Relaxed structures from a DFT study of the midpoint of the slip by 1/6[11-2] on (111) in a random fcc Cu0.917Ni0.083 alloy

They can include metastable forms and reference structures, such as a clean host or a free molecule. Learned potentials proposed many of the starting structures, and made any amorphous part.

The alloy (Cu66Ni6), relaxed in r2SCAN with the slip held at 50% of its length:
72
Lattice="7.5624 -4.3662 0 0 8.7323 0 -0.6302 0.3638 12.4059" pbc="T T T"
Cu 5.662 -3.269 1.192
Cu 1.893 -1.083 1.165
Cu 4.416 -1.09 1.189
Cu 6.923 -1.08 1.18
Cu 0.629 1.094 1.172
Cu 3.161 1.083 1.167
Ni 5.674 1.086 1.181
Cu 1.891 3.273 1.173
Cu 4.42 3.26 1.173
Cu 6.927 3.268 1.175
Cu 0.623 5.461 1.176
Cu 3.159 5.461 1.187
Cu 6.916 -2.541 3.244
Cu 3.15 -0.37 3.236
Cu 5.665 -0.371 3.241
Cu 1.89 1.822 3.237
Cu 4.416 1.813 3.225
Cu 6.928 1.813 3.229
Cu 0.634 4 3.239
Cu 3.163 4.017 3.235
Cu 5.669 4.012 3.239
Cu 1.904 6.189 3.234
Cu 0.626 8.37 3.237
Ni 4.419 -2.538 3.253
Cu 6.934 -3.99 5.307
Cu 3.162 -1.82 5.291
Ni 5.66 -1.819 5.282
Cu 6.922 0.346 5.298
Cu 1.883 0.368 5.303
Cu 4.412 0.36 5.297
Cu 0.614 2.539 5.306
Cu 3.153 2.549 5.291
Cu 5.674 2.549 5.294
Cu 1.889 4.727 5.296
Cu 4.421 4.749 5.291
Cu 0.629 6.907 5.292
Cu 4.415 -1.094 7.345
Cu 5.687 -3.265 7.351
Cu 1.885 -1.081 7.354
Cu 6.929 -1.112 7.352
Ni 0.625 1.094 7.365
Cu 3.137 1.092 7.356
Cu 5.669 1.092 7.357
Cu 1.884 3.262 7.353
Cu 4.413 3.279 7.351
Cu 6.94 3.285 7.354
Cu 0.627 5.454 7.354
Cu 3.149 5.458 7.354
Cu 4.426 -2.549 9.411
Ni 6.938 -2.55 9.397
Cu 3.151 -0.362 9.422
Cu 5.678 -0.378 9.413
Cu 0.633 -0.344 9.412
Cu 1.875 1.81 9.41
Cu 4.412 1.817 9.416
Cu 6.933 1.824 9.414
Cu 0.62 3.993 9.413
Cu 3.149 3.998 9.413
Cu 5.678 4.011 9.413
Cu 1.893 6.186 9.412
Cu 6.946 -3.998 11.462
Cu 3.15 -1.811 11.476
Cu 5.684 -1.828 11.466
Ni 1.897 0.361 11.469
Cu 4.404 0.365 11.487
Cu 6.929 0.366 11.477
Cu 0.632 2.533 11.457
Cu 3.142 2.535 11.469
Cu 5.665 2.543 11.483
Cu 1.89 4.733 11.472
Cu 4.415 4.729 11.475
Cu 0.635 6.927 11.465

The alloy (Cu66Ni6), relaxed in r2SCAN with the slip held at 50% of its length:
72
Lattice="7.5624 -4.3662 0 0 8.7323 0 0 -0.7277 12.4056" pbc="T T T"
Cu 6.298 -3.639 1.123
Cu 2.52 -1.448 1.1
Cu 5.051 -1.449 1.113
Cu 7.56 -1.444 1.107
Cu 1.263 0.725 1.103
Cu 3.785 0.722 1.097
Ni 6.301 0.726 1.105
Cu 2.52 2.913 1.108
Cu 5.045 2.898 1.109
Cu 7.555 2.904 1.105
Cu 1.249 5.098 1.109
Cu 3.791 5.094 1.122
Cu 7.549 -3.633 3.231
Cu 3.78 -1.462 3.221
Cu 6.298 -1.468 3.224
Cu 2.52 0.729 3.219
Cu 5.045 0.727 3.205
Cu 7.555 0.726 3.21
Cu 1.263 2.91 3.225
Cu 3.792 2.925 3.221
Cu 6.3 2.92 3.219
Cu 2.535 5.095 3.221
Ni 5.05 5.105 3.236
Cu 1.258 7.275 3.221
Ni 6.289 -2.911 5.268
Cu 2.512 -0.724 5.288
Cu 5.043 -0.731 5.279
Cu 7.552 -0.744 5.281
Cu 1.245 1.447 5.291
Cu 3.783 1.457 5.276
Cu 6.303 1.458 5.276
Cu 2.521 3.636 5.28
Cu 5.051 3.659 5.275
Cu 1.259 5.815 5.277
Cu 3.794 5.821 5.275
Cu 0.002 8.017 5.292
Cu 5.044 -2.185 7.329
Cu 7.56 -2.203 7.335
Cu 3.766 -0.001 7.34
Cu 6.3 0.001 7.339
Cu 2.515 2.171 7.338
Cu 5.043 2.188 7.335
Cu 1.257 4.361 7.338
Cu 3.779 4.367 7.339
Cu 6.318 4.376 7.336
Cu 0.008 6.559 7.34
Cu 2.515 6.56 7.339
Ni 1.255 0.001 7.353
Cu 3.78 -1.454 9.405
Cu 6.309 -1.468 9.393
Ni 0.006 0.725 9.38
Cu 2.506 0.717 9.397
Cu 5.043 0.726 9.395
Cu 1.251 2.901 9.398
Cu 3.779 2.908 9.397
Cu 6.307 2.92 9.398
Cu 0.003 5.097 9.397
Cu 2.522 5.093 9.395
Cu 5.056 5.094 9.394
Cu 1.262 7.295 9.399
Cu 6.312 -2.919 11.445
Cu 1.259 1.442 11.445
Cu 0.012 8.013 11.447
Ni 2.529 -0.729 11.455
Cu 5.04 -0.73 11.461
Cu 7.558 -0.723 11.461
Cu 3.772 1.443 11.451
Cu 6.301 1.449 11.462
Cu 2.519 3.64 11.457
Cu 5.041 3.636 11.46
Cu 1.268 5.836 11.452
Cu 3.78 5.83 11.458

The alloy (Cu66Ni6), relaxed in r2SCAN with the slip held at 50% of its length:
72
Lattice="7.5624 -4.3662 0 0 8.7323 0 0.6302 0.3638 12.405" pbc="T T T"
Cu 5.052 -1.453 1.101
Cu 7.56 -1.446 1.094
Cu 1.263 0.725 1.086
Cu 3.786 0.723 1.086
Ni 6.299 0.722 1.092
Cu 2.52 2.912 1.09
Cu 5.046 2.898 1.09
Cu 7.553 2.901 1.089
Cu 1.249 5.096 1.093
Cu 3.79 5.101 1.101
Cu 6.299 5.097 1.099
Cu 2.521 7.286 1.083
Cu 5.046 1.452 3.14
Cu 7.555 1.45 3.144
Cu 3.79 3.651 3.146
Cu 2.533 5.825 3.147
Cu 7.55 -2.907 3.161
Cu 3.785 -0.734 3.154
Cu 6.302 -0.731 3.154
Cu 2.52 1.456 3.154
Cu 1.262 3.634 3.16
Cu 6.296 3.65 3.152
Ni 5.049 5.831 3.154
Cu 1.255 8.004 3.152
Cu 4.42 -1.821 5.256
Ni 6.92 -1.818 5.259
Cu 0.63 0.377 5.275
Cu 3.141 0.37 5.273
Cu 5.671 0.356 5.262
Cu 1.875 2.537 5.276
Cu 4.415 2.549 5.258
Cu 6.937 2.548 5.261
Cu 0.621 4.715 5.267
Cu 3.153 4.728 5.259
Cu 5.677 4.746 5.254
Cu 1.891 6.91 5.26
Cu 6.947 -3.267 7.32
Cu 3.146 -1.08 7.323
Cu 5.673 -1.093 7.315
Ni 1.884 1.094 7.337
Cu 4.398 1.092 7.324
Cu 6.93 1.091 7.323
Cu 0.626 3.254 7.32
Cu 3.145 3.263 7.322
Cu 5.675 3.28 7.319
Cu 1.89 5.454 7.322
Cu 4.41 5.458 7.32
Cu 0.638 7.65 7.323
Cu 5.686 -2.547 9.377
Cu 4.411 -0.361 9.391
Cu 6.939 -0.376 9.38
Cu 1.892 -0.345 9.381
Ni 0.634 1.815 9.367
Cu 3.135 1.809 9.381
Cu 5.674 1.818 9.38
Cu 1.882 3.993 9.382
Cu 4.41 3.998 9.38
Cu 6.938 4.012 9.383
Cu 0.632 6.188 9.382
Cu 3.154 6.185 9.38
Cu 4.412 -1.809 11.44
Cu 6.941 -1.826 11.429
Cu 0.642 0.37 11.431
Ni 3.157 0.362 11.44
Cu 5.671 0.363 11.448
Cu 1.888 2.533 11.428
Cu 4.402 2.535 11.435
Cu 6.931 2.541 11.445
Cu 0.626 4.734 11.447
Cu 3.15 4.732 11.442
Cu 5.671 4.726 11.44
Cu 1.9 6.928 11.435

The alloy (Cu66Ni6), relaxed in r2SCAN with the slip held at 50% of its length:
72
Lattice="7.5624 -4.3662 0 0 8.7323 0 -0.6302 0.3638 12.4086" pbc="T T T"
Cu 6.299 -3.636 1.082
Cu 5.05 -1.454 1.082
Cu 2.52 -1.447 1.064
Cu 1.264 0.727 1.07
Cu 3.787 0.723 1.067
Ni 6.299 0.723 1.077
Cu -0.002 2.92 1.072
Cu 2.521 2.912 1.073
Cu 5.047 2.898 1.074
Cu 1.25 5.097 1.076
Cu 3.788 5.1 1.081
Cu -0.01 7.269 1.073
Ni 5.052 -2.903 3.137
Cu 3.781 -0.735 3.133
Cu 6.297 -0.736 3.128
Cu -0.015 1.461 3.143
Cu 2.521 1.458 3.135
Cu 5.044 1.451 3.124
Cu 1.264 3.636 3.138
Cu 6.3 3.649 3.138
Cu 3.792 3.654 3.133
Cu -0.007 5.817 3.127
Cu 2.534 5.825 3.13
Cu 1.256 8.006 3.135
Cu 3.799 -2.189 5.18
Ni 6.29 -2.183 5.177
Cu -0.003 0.016 5.213
Cu 2.521 -0.001 5.2
Cu 5.05 -0.006 5.188
Cu 1.238 2.177 5.209
Cu 3.78 2.183 5.191
Cu 6.302 2.187 5.195
Cu -0.01 4.352 5.191
Cu 2.517 4.364 5.196
Cu 5.046 4.385 5.185
Cu 1.26 6.547 5.191
Cu 5.696 -3.27 7.297
Cu 1.878 -1.079 7.311
Cu 4.406 -1.09 7.298
Cu 6.937 -1.118 7.297
Ni 0.627 1.093 7.326
Cu 3.132 1.096 7.312
Cu 5.669 1.088 7.306
Cu 1.887 3.265 7.31
Cu 4.414 3.28 7.302
Cu 6.938 3.281 7.314
Cu 0.627 5.453 7.304
Cu 3.151 5.463 7.305
Ni 6.937 -2.549 9.349
Cu 4.426 -2.548 9.361
Cu 3.15 -0.361 9.376
Cu 5.679 -0.377 9.361
Cu 0.632 -0.345 9.372
Cu 1.875 1.809 9.372
Cu 4.414 1.817 9.365
Cu 6.935 1.822 9.368
Cu 0.62 3.992 9.368
Cu 3.149 3.998 9.366
Cu 5.676 4.013 9.369
Cu 1.892 6.184 9.364
Cu 6.944 -3.996 11.418
Cu 3.151 -1.81 11.424
Cu 5.68 -1.826 11.413
Ni 1.898 0.363 11.428
Cu 4.411 0.363 11.434
Cu 6.927 0.368 11.433
Cu 0.628 2.533 11.415
Cu 3.142 2.534 11.422
Cu 5.671 2.541 11.431
Cu 1.889 4.731 11.427
Cu 4.41 4.727 11.428
Cu 0.639 6.927 11.422

The alloy (Cu66Ni6), relaxed in r2SCAN with the slip held at 50% of its length:
72
Lattice="7.5624 -4.3662 0 0 8.7323 0 0 -0.7277 12.4052" pbc="T T T"
Cu 6.298 -3.635 1.07
Cu 5.051 -1.455 1.07
Cu 2.52 -1.447 1.051
Cu 7.56 -1.446 1.059
Cu 1.263 0.727 1.054
Cu 3.787 0.722 1.053
Ni 6.301 0.724 1.064
Cu 2.521 2.912 1.06
Cu 5.046 2.897 1.059
Cu 7.553 2.902 1.058
Cu 1.25 5.097 1.06
Cu 3.789 5.1 1.069
Ni 5.05 -2.901 3.128
Cu 7.547 -2.906 3.125
Cu 1.257 -0.726 3.118
Cu 3.781 -0.735 3.12
Cu 6.296 -0.735 3.119
Cu 5.045 1.45 3.109
Cu 2.521 1.457 3.119
Cu 7.557 1.451 3.111
Cu 1.264 3.636 3.122
Cu 6.299 3.649 3.121
Cu 3.793 3.653 3.119
Cu 2.534 5.824 3.116
Cu 3.794 -2.184 5.169
Ni 6.29 -2.184 5.162
Cu 0.003 0.013 5.189
Cu 2.514 0.005 5.186
Cu 5.043 -0.005 5.179
Cu 7.552 -0.017 5.177
Cu 1.244 2.173 5.189
Cu 3.783 2.186 5.174
Cu 6.303 2.187 5.177
Cu 2.518 4.362 5.179
Cu 5.05 4.386 5.171
Cu 1.258 6.545 5.173
Cu 6.316 -3.632 7.233
Cu 5.047 -1.462 7.226
Cu 7.558 -1.475 7.231
Cu 2.52 -1.446 7.236
Cu 3.769 0.729 7.239
Cu 6.301 0.731 7.238
Cu 2.512 2.897 7.236
Cu 5.041 2.919 7.234
Cu 1.256 5.094 7.234
Cu 3.777 5.094 7.234
Cu 0.006 7.292 7.242
Ni 1.257 0.722 7.256
Cu 6.304 -1.468 9.347
Ni 0.002 0.73 9.329
Cu 2.506 0.723 9.349
Cu 5.045 0.726 9.35
Cu 1.252 2.897 9.346
Cu 3.781 2.905 9.348
Cu 2.522 5.092 9.347
Cu 5.054 5.091 9.344
Cu 3.779 -1.448 9.357
Cu 6.31 2.92 9.351
Cu 0.003 5.093 9.352
Cu 1.263 7.296 9.352
Cu 6.31 -2.919 11.398
Ni 2.527 -0.729 11.408
Cu 5.041 -0.729 11.418
Cu 7.558 -0.724 11.416
Cu 1.258 1.442 11.396
Cu 3.771 1.443 11.405
Cu 6.302 1.449 11.414
Cu 2.52 3.639 11.409
Cu 5.041 3.635 11.409
Cu 1.269 5.837 11.404
Cu 3.781 5.832 11.407
Cu 0.012 8.012 11.4

The alloy (Cu66Ni6), relaxed in r2SCAN with the slip held at 50% of its length:
72
Lattice="7.5624 -4.3662 0 0 8.7323 0 0.6302 0.3638 12.4059" pbc="T T T"
Cu 7.558 -1.446 1.043
Cu 1.263 0.726 1.039
Cu 3.786 0.721 1.037
Ni 6.3 0.723 1.047
Cu 2.522 2.913 1.045
Cu 5.047 2.898 1.043
Cu 7.554 2.902 1.041
Cu 1.25 5.098 1.045
Cu 2.52 7.284 1.033
Cu 5.051 -1.454 1.053
Cu 3.788 5.1 1.053
Cu 6.299 5.098 1.053
Cu 7.548 -2.905 3.11
Cu 3.78 -0.735 3.104
Cu 6.296 -0.736 3.104
Cu 5.045 1.449 3.093
Cu 2.521 1.457 3.104
Cu 7.557 1.45 3.095
Cu 1.264 3.637 3.106
Cu 6.299 3.649 3.106
Cu 3.793 3.653 3.104
Cu 2.534 5.824 3.101
Ni 5.052 5.831 3.112
Cu 1.256 8.006 3.103
Ni 6.29 -2.183 5.147
Cu 2.514 0.004 5.17
Cu 5.042 -0.005 5.162
Cu 7.552 -0.017 5.161
Cu 1.245 2.175 5.171
Cu 3.782 2.185 5.157
Cu 6.303 2.186 5.16
Cu 2.519 4.363 5.164
Cu 5.051 4.386 5.156
Cu 7.565 4.379 5.173
Cu 1.258 6.543 5.157
Cu 3.794 6.547 5.153
Cu 5.045 -1.46 7.208
Cu 7.56 -1.474 7.218
Ni 1.256 0.731 7.233
Cu 3.766 0.728 7.224
Cu 6.299 0.728 7.222
Cu 2.513 2.897 7.22
Cu 5.042 2.916 7.218
Cu 7.57 2.921 7.22
Cu 1.256 5.09 7.219
Cu 3.78 5.093 7.221
Cu 6.319 5.104 7.216
Cu 2.517 7.287 7.218
Ni 7.573 -2.913 9.263
Cu 3.783 -0.726 9.288
Cu 6.305 -0.741 9.275
Cu 2.51 1.445 9.285
Cu 5.039 1.452 9.282
Cu 7.563 1.459 9.28
Cu 1.25 3.632 9.283
Cu 3.775 3.634 9.281
Cu 6.308 3.649 9.279
Cu 2.523 5.821 9.275
Cu 5.059 5.82 9.278
Cu 1.26 8.022 9.272
Cu 4.413 -1.809 11.392
Cu 6.937 -1.829 11.376
Cu 0.636 0.37 11.379
Ni 3.153 0.364 11.392
Cu 5.669 0.362 11.399
Cu 1.895 2.536 11.389
Cu 4.404 2.535 11.391
Cu 6.933 2.539 11.398
Cu 0.624 4.734 11.4
Cu 3.152 4.732 11.395
Cu 5.676 4.728 11.393
Cu 1.899 6.925 11.384

The alloy (Cu66Ni6), relaxed in r2SCAN with the slip held at 50% of its length:
72
Lattice="7.5601 -4.3648 0 0 8.7296 0 -0.63 0.3637 12.4042" pbc="T T T"
Cu 5.672 -3.275 1.177
Cu 4.41 -1.086 1.172
Cu 6.934 -1.08 1.183
Cu 0.635 1.09 1.183
Cu 3.143 1.097 1.181
Cu 5.686 1.095 1.159
Cu 1.882 3.274 1.19
Cu 4.409 3.273 1.17
Cu 6.937 3.253 1.162
Ni 0.636 5.449 1.185
Cu 3.138 5.455 1.182
Cu 1.885 7.623 1.181
Cu 4.412 -2.547 3.233
Cu 6.945 -2.544 3.236
Cu 0.635 -0.357 3.237
Cu 3.142 -0.357 3.236
Cu 5.668 -0.359 3.238
Ni 1.89 1.814 3.236
Cu 4.398 1.817 3.234
Cu 6.934 1.815 3.222
Cu 0.642 4.001 3.241
Cu 3.142 3.99 3.247
Cu 5.672 4 3.232
Cu 1.886 6.17 3.242
Cu 6.931 -4.001 5.296
Cu 5.67 -1.818 5.292
Cu 1.896 0.375 5.293
Cu 4.406 0.367 5.305
Cu 6.941 0.366 5.296
Cu 3.139 2.545 5.296
Cu 5.672 2.545 5.289
Cu 0.641 2.555 5.284
Ni 1.89 4.731 5.298
Cu 4.396 4.724 5.296
Cu 0.638 6.904 5.293
Cu 3.145 6.901 5.29
Cu 1.899 -1.073 7.35
Cu 1.893 3.274 7.342
Cu 3.143 5.453 7.344
Cu 4.404 -1.083 7.35
Cu 6.928 -1.091 7.351
Cu 0.648 1.096 7.352
Ni 3.158 1.1 7.36
Cu 5.655 1.094 7.36
Cu 4.404 3.257 7.358
Cu 6.933 3.275 7.351
Cu 0.633 5.457 7.35
Cu 5.67 5.453 7.353
Cu 6.932 -2.55 9.41
Cu 5.67 -0.357 9.412
Cu 3.158 -0.343 9.4
Cu 1.91 1.82 9.402
Ni 4.41 1.821 9.402
Cu 6.91 1.821 9.418
Cu 0.629 4.002 9.412
Cu 3.15 3.999 9.411
Cu 5.66 3.983 9.412
Cu 1.886 6.189 9.412
Cu 4.407 6.184 9.407
Cu 0.63 8.364 9.414
Cu 3.146 -1.817 11.466
Cu 5.672 -1.815 11.47
Cu 1.889 0.36 11.471
Cu 4.414 0.38 11.455
Cu 6.927 0.377 11.483
Cu 0.635 2.543 11.47
Cu 3.17 2.537 11.455
Ni 5.657 2.543 11.452
Cu 1.888 4.726 11.479
Cu 4.416 4.723 11.468
Cu 6.921 4.718 11.468
Cu 0.606 6.906 11.483

The alloy (Cu66Ni6), relaxed in r2SCAN with the slip held at 50% of its length:
72
Lattice="7.5601 -4.3648 0 0 8.7296 0 0 -0.7275 12.4021" pbc="T T T"
Cu 6.301 -3.636 1.113
Cu 2.512 -1.468 1.11
Cu 5.039 -1.449 1.106
Cu 1.264 0.724 1.119
Cu 3.772 0.725 1.116
Cu 6.31 0.735 1.096
Cu 0.008 2.921 1.112
Cu 2.521 2.913 1.111
Cu 5.047 2.902 1.097
Ni 1.264 5.086 1.107
Cu 3.771 5.091 1.106
Cu 0 7.257 1.101
Cu 3.774 -1.45 3.22
Cu 6.298 -1.452 3.224
Cu 0.014 0.729 3.224
Ni 2.523 0.722 3.222
Cu 5.028 0.725 3.218
Cu 1.271 2.907 3.223
Cu 3.774 2.901 3.228
Cu 6.3 2.909 3.216
Cu 0.004 5.093 3.205
Cu 2.515 5.082 3.215
Cu 5.041 5.09 3.219
Cu 1.265 7.281 3.217
Cu 6.301 -2.909 5.278
Cu 2.527 -0.715 5.278
Cu 5.034 -0.724 5.289
Cu 1.271 1.466 5.269
Cu 3.77 1.455 5.281
Cu 6.302 1.454 5.275
Cu 0.011 3.641 5.28
Ni 2.521 3.639 5.279
Cu 5.028 3.632 5.28
Cu 1.269 5.812 5.275
Cu 3.773 5.809 5.274
Cu 0.002 8.002 5.279
Cu 5.033 -2.174 7.334
Cu 7.558 -2.183 7.336
Cu 1.278 0.005 7.335
Ni 3.789 0.01 7.347
Cu 6.284 0.003 7.347
Cu 2.523 2.184 7.326
Cu 5.034 2.166 7.344
Cu 1.263 4.366 7.331
Cu 3.774 4.361 7.328
Cu 6.3 4.361 7.338
Cu 0.003 6.548 7.336
Cu 2.529 6.565 7.335
Cu 3.788 -1.433 9.386
Cu 6.299 -1.449 9.397
Cu 0.002 0.723 9.395
Cu 2.54 0.729 9.385
Ni 5.039 0.73 9.393
Cu 7.541 0.729 9.399
Cu 1.259 2.911 9.394
Cu 3.781 2.908 9.394
Cu 6.291 2.891 9.399
Cu 2.517 5.097 9.393
Cu 5.038 5.093 9.391
Cu 1.26 7.274 9.396
Cu 5.045 -0.708 11.443
Cu 3.795 1.452 11.442
Ni 6.289 1.452 11.437
Cu 3.779 5.825 11.447
Cu 6.301 -2.907 11.455
Cu 2.517 -0.73 11.455
Cu 1.262 1.449 11.451
Cu 0.002 3.647 11.46
Cu 2.515 3.638 11.46
Cu 5.042 3.632 11.453
Cu 7.55 3.622 11.455
Cu 1.244 5.811 11.458

The alloy (Cu66Ni6), relaxed in r2SCAN with the slip held at 50% of its length:
72
Lattice="7.5601 -4.3648 0 0 8.7296 0 0.63 0.3637 12.4029" pbc="T T T"
Cu 5.039 -1.45 1.088
Cu 7.568 -1.442 1.092
Cu 1.264 0.729 1.097
Cu 3.773 0.727 1.096
Cu 6.309 0.735 1.079
Cu 2.521 2.909 1.097
Cu 5.046 2.905 1.08
Cu 7.56 2.895 1.085
Ni 1.265 5.087 1.096
Cu 3.77 5.088 1.096
Cu 6.302 5.095 1.093
Cu 2.51 7.257 1.091
Cu 7.576 -2.907 3.149
Cu 3.768 -0.722 3.148
Cu 6.297 -0.725 3.149
Ni 2.521 1.454 3.145
Cu 7.566 1.451 3.137
Cu 1.271 3.638 3.145
Cu 6.297 3.633 3.148
Cu 5.029 1.45 3.153
Cu 3.777 3.628 3.164
Cu 2.52 5.81 3.156
Cu 5.04 5.817 3.152
Cu 1.264 8.011 3.152
Cu 1.896 2.552 5.244
Cu 4.404 -1.83 5.256
Cu 6.931 -1.817 5.26
Cu 0.635 0.368 5.261
Cu 3.154 0.374 5.256
Cu 5.664 0.368 5.275
Cu 4.403 2.545 5.271
Cu 6.934 2.547 5.259
Cu 0.639 4.734 5.261
Ni 3.147 4.727 5.265
Cu 5.656 4.723 5.265
Cu 1.903 6.905 5.263
Cu 6.93 -3.278 7.323
Cu 3.161 -1.073 7.32
Cu 5.664 -1.084 7.317
Cu 1.909 1.097 7.317
Ni 4.417 1.098 7.331
Cu 6.914 1.095 7.331
Cu 0.629 3.274 7.318
Cu 3.151 3.274 7.31
Cu 5.664 3.258 7.33
Cu 1.892 5.459 7.317
Cu 4.402 5.452 7.312
Cu 0.633 7.64 7.32
Cu 5.668 -2.546 9.376
Cu 1.89 -0.364 9.38
Cu 6.928 -0.357 9.381
Cu 4.418 -0.343 9.371
Cu 0.633 1.815 9.377
Cu 3.17 1.82 9.369
Ni 5.67 1.821 9.377
Cu 1.889 4.003 9.38
Cu 4.41 3.999 9.38
Cu 6.92 3.983 9.386
Cu 0.611 6.185 9.385
Cu 3.146 6.189 9.379
Cu 4.409 -1.814 11.433
Cu 6.932 -1.816 11.436
Cu 0.621 0.349 11.438
Cu 3.148 0.36 11.437
Cu 5.675 0.383 11.427
Cu 1.893 2.54 11.434
Cu 4.424 2.543 11.425
Ni 6.917 2.543 11.422
Cu 0.632 4.74 11.447
Cu 3.145 4.729 11.447
Cu 5.672 4.723 11.438
Cu 1.874 6.902 11.443

The alloy (Cu66Ni6), relaxed in r2SCAN with the slip held at 50% of its length:
72
Lattice="7.5601 -4.3648 0 0 8.7296 0 -0.63 0.3637 12.4028" pbc="T T T"
Cu 6.301 -3.635 1.077
Cu 5.039 -1.451 1.073
Cu 1.264 0.728 1.082
Cu 3.773 0.728 1.082
Cu 6.31 0.735 1.065
Cu 0.007 2.923 1.075
Cu 2.519 2.908 1.081
Cu 5.048 2.906 1.066
Ni 1.264 5.086 1.079
Cu 3.77 5.088 1.078
Cu 0.001 7.259 1.068
Cu 2.512 7.258 1.076
Cu 1.266 -0.72 3.135
Cu 3.771 -0.72 3.135
Cu 6.298 -0.725 3.133
Cu 0.014 1.458 3.131
Ni 2.523 1.451 3.132
Cu 5.028 1.454 3.135
Cu 1.273 3.636 3.129
Cu 3.773 3.626 3.143
Cu 6.301 3.636 3.134
Cu 0.005 5.816 3.123
Cu 2.515 5.807 3.132
Cu 5.04 5.818 3.133
Cu 6.3 -2.185 5.189
Cu 2.521 0.018 5.196
Cu 5.043 0.003 5.199
Cu 1.272 2.19 5.177
Cu 3.762 2.185 5.199
Cu 6.303 2.177 5.193
Cu 0.019 4.361 5.188
Ni 2.521 4.37 5.189
Cu 5.024 4.361 5.198
Cu 1.27 6.54 5.192
Cu 3.772 6.542 5.187
Cu -0.001 8.727 5.193
Cu 1.901 -1.077 7.304
Cu 4.403 -1.084 7.302
Cu 6.926 -1.087 7.301
Cu 0.649 1.095 7.3
Ni 3.16 1.097 7.316
Cu 5.649 1.1 7.32
Cu 1.896 3.272 7.286
Cu 4.403 3.257 7.313
Cu 6.932 3.278 7.307
Cu 3.149 5.448 7.291
Cu 0.628 5.459 7.301
Cu 5.672 5.454 7.306
Cu 6.932 -2.55 9.361
Cu 0.631 -0.364 9.364
Cu 5.669 -0.357 9.366
Cu 3.159 -0.343 9.357
Cu 1.91 1.821 9.351
Ni 4.408 1.822 9.369
Cu 6.912 1.821 9.37
Cu 0.629 4.002 9.362
Cu 3.149 3.998 9.361
Cu 5.66 3.983 9.371
Cu 1.888 6.189 9.363
Cu 4.407 6.183 9.36
Cu 3.15 -1.814 11.418
Cu 5.672 -1.816 11.421
Cu 1.888 0.36 11.421
Cu 4.415 0.383 11.415
Cu 6.932 0.375 11.43
Cu 0.632 2.54 11.417
Cu 3.163 2.544 11.413
Ni 5.658 2.543 11.407
Cu 1.884 4.729 11.429
Cu 4.411 4.723 11.422
Cu 6.922 4.713 11.423
Cu 0.615 6.902 11.428

The alloy (Cu66Ni6), relaxed in r2SCAN with the slip held at 50% of its length:
72
Lattice="7.5601 -4.3648 0 0 8.7296 0 0 -0.7275 12.4019" pbc="T T T"
Cu 6.31 0.735 1.049
Cu 6.302 -3.634 1.061
Cu 2.512 -1.472 1.061
Cu 5.039 -1.45 1.056
Cu 1.264 0.728 1.068
Cu 3.773 0.728 1.066
Cu 0.008 2.924 1.061
Cu 2.519 2.908 1.067
Cu 5.047 2.907 1.05
Ni 1.264 5.085 1.066
Cu 3.77 5.087 1.063
Cu 0.001 7.259 1.052
Cu 5.041 -2.91 3.115
Cu 1.265 -0.721 3.119
Cu 3.773 -0.721 3.118
Cu 6.298 -0.724 3.118
Cu 0.015 1.458 3.117
Ni 2.521 1.45 3.115
Cu 5.028 1.454 3.117
Cu 1.272 3.636 3.119
Cu 3.772 3.625 3.127
Cu 6.3 3.636 3.116
Cu 0.004 5.817 3.106
Cu 2.515 5.807 3.118
Cu 3.774 -2.192 5.171
Cu 6.3 -2.182 5.175
Cu 0.001 0 5.176
Cu 2.526 0.013 5.175
Cu 5.036 0.004 5.187
Cu 1.272 2.191 5.164
Cu 3.769 2.18 5.179
Cu 6.303 2.18 5.173
Cu 0.012 4.368 5.175
Ni 2.521 4.369 5.177
Cu 5.025 4.36 5.176
Cu 1.268 6.54 5.176
Cu 6.298 -3.637 7.232
Cu 2.525 -1.435 7.233
Cu 5.035 -1.443 7.235
Cu 1.276 0.734 7.234
Ni 3.789 0.728 7.25
Cu 6.286 0.725 7.246
Cu 0.001 2.911 7.23
Cu 2.525 2.909 7.225
Cu 5.036 2.896 7.238
Cu 1.265 5.091 7.231
Cu 3.773 5.092 7.225
Cu 0 7.277 7.235
Cu 3.788 -1.437 9.343
Cu 6.297 -1.443 9.345
Cu 0 0.723 9.344
Cu 2.538 0.73 9.338
Ni 5.039 0.74 9.34
Cu 1.258 2.908 9.347
Cu 3.777 2.901 9.343
Cu 2.518 5.094 9.348
Cu 5.038 5.091 9.343
Cu 1.262 7.272 9.35
Cu 7.544 0.732 9.352
Cu 6.294 2.892 9.352
Cu 6.302 -2.906 11.403
Cu 2.518 -0.73 11.406
Cu 5.045 -0.706 11.394
Cu 1.261 1.448 11.404
Cu 3.794 1.452 11.395
Ni 6.288 1.451 11.392
Cu 0.002 3.648 11.412
Cu 2.514 3.637 11.415
Cu 5.042 3.632 11.404
Cu 7.551 3.622 11.407
Cu 1.244 5.81 11.414
Cu 3.78 5.823 11.402
